Relaxed structures: Fm-3m Cu(111) on Im-3m W(110)

6 cells of Cu(111) on 5 of W(110), with [10-1] along [1-13]; the film is strained by +4.3% and +2.2% in the plane and −2.1% along its normal. The learned potential PET-MAD placed the film on the substrate, for up to three pairs of terminations. DFT then relaxed up to 6 Å on each side of the interface, with the rest of the substrate held and the rest of the film rigid, and the same atoms of each slab alone.

The interface (Cu36W30), relaxed in r2SCAN+rVV10:
66
Lattice="0.9119 5.1584 0 -6.3832 2.5792 0 0 0 38.4" pbc="T T F"
W -1.823 1.292 7.58
W -5.47 3.872 7.58
W -2.735 3.872 7.58
W 0.001 3.872 7.58
W -3.647 6.451 7.58
W -6.382 2.58 9.731
W -3.646 2.58 9.731
W -0.911 2.58 9.731
W -4.558 5.16 9.731
W -1.822 5.16 9.731
W -1.824 1.29 11.959
W -5.471 3.869 11.959
W -2.736 3.869 11.959
W 0 3.869 11.959
W -3.647 6.448 11.959
W 0 0 14.19
W -3.647 2.579 14.19
W -0.911 2.58 14.19
W -4.56 5.159 14.194
W -1.822 5.159 14.194
W -1.817 1.297 16.429
W -5.475 3.864 16.429
W -2.732 3.868 16.423
W 0.001 3.87 16.431
W -3.649 6.45 16.424
W -3.649 2.578 18.617
W -0.863 2.632 18.643
W -4.53 5.135 18.627
W -1.844 5.185 18.628
W 0.865 5.111 18.65
Cu -3.239 3.9 20.796
Cu -3.122 6.382 20.793
Cu -1.629 1.857 20.873
Cu -5.644 3.194 20.906
Cu -0.858 4.579 20.901
Cu -5.473 5.634 20.926
Cu -0.863 0.699 22.899
Cu -2.947 2.475 22.859
Cu -0.516 3.237 22.921
Cu -4.79 4.245 22.917
Cu -2.387 5.081 22.856
Cu -4.427 6.781 22.888
Cu -2.383 1.07 24.884
Cu 0.05 1.895 24.91
Cu -4.376 2.778 24.9
Cu -1.961 3.643 24.89
Cu 0.482 4.468 24.902
Cu -3.892 5.373 24.905
Cu -1.441 2.225 26.902
Cu -5.849 3.085 26.902
Cu -3.417 3.945 26.902
Cu -0.985 4.804 26.902
Cu -5.393 5.664 26.902
Cu -2.961 6.524 26.902
Cu -0.946 0.808 28.896
Cu -2.922 2.528 28.896
Cu -0.49 3.387 28.896
Cu -4.898 4.247 28.896
Cu -2.466 5.107 28.896
Cu -4.442 6.826 28.896
Cu -2.42 1.113 30.873
Cu 0.012 1.972 30.873
Cu -4.396 2.832 30.873
Cu -1.964 3.692 30.873
Cu 0.468 4.552 30.873
Cu -3.94 5.411 30.873

The strained slab of Fm-3m Cu(111) alone (Cu36), relaxed in r2SCAN+rVV10:
36
Lattice="0.9119 5.1584 0 -6.3832 2.5792 0 0 0 23.04" pbc="T T F"
Cu -1.399 2.164 6.553
Cu -5.807 3.022 6.553
Cu -3.376 3.884 6.553
Cu -0.942 4.742 6.554
Cu -5.353 5.604 6.554
Cu -2.918 6.463 6.553
Cu -0.901 0.754 8.532
Cu -2.876 2.472 8.532
Cu -0.445 3.333 8.534
Cu -4.853 4.192 8.532
Cu -2.421 5.051 8.532
Cu -4.396 6.77 8.532
Cu -2.379 1.064 10.525
Cu 0.053 1.923 10.525
Cu -4.356 2.782 10.524
Cu -1.924 3.642 10.525
Cu 0.508 4.502 10.525
Cu -3.898 5.361 10.524
Cu -1.426 2.234 12.516
Cu -5.833 3.094 12.516
Cu -3.401 3.953 12.516
Cu -0.97 4.813 12.516
Cu -5.377 5.673 12.516
Cu -2.946 6.532 12.516
Cu -0.931 0.817 14.509
Cu -2.906 2.536 14.509
Cu -0.475 3.396 14.509
Cu -4.882 4.256 14.509
Cu -2.45 5.115 14.509
Cu -4.426 6.835 14.509
Cu -2.404 1.121 16.487
Cu 0.027 1.981 16.487
Cu -4.38 2.841 16.487
Cu -1.948 3.701 16.487
Cu 0.483 4.56 16.487
Cu -3.924 5.42 16.487
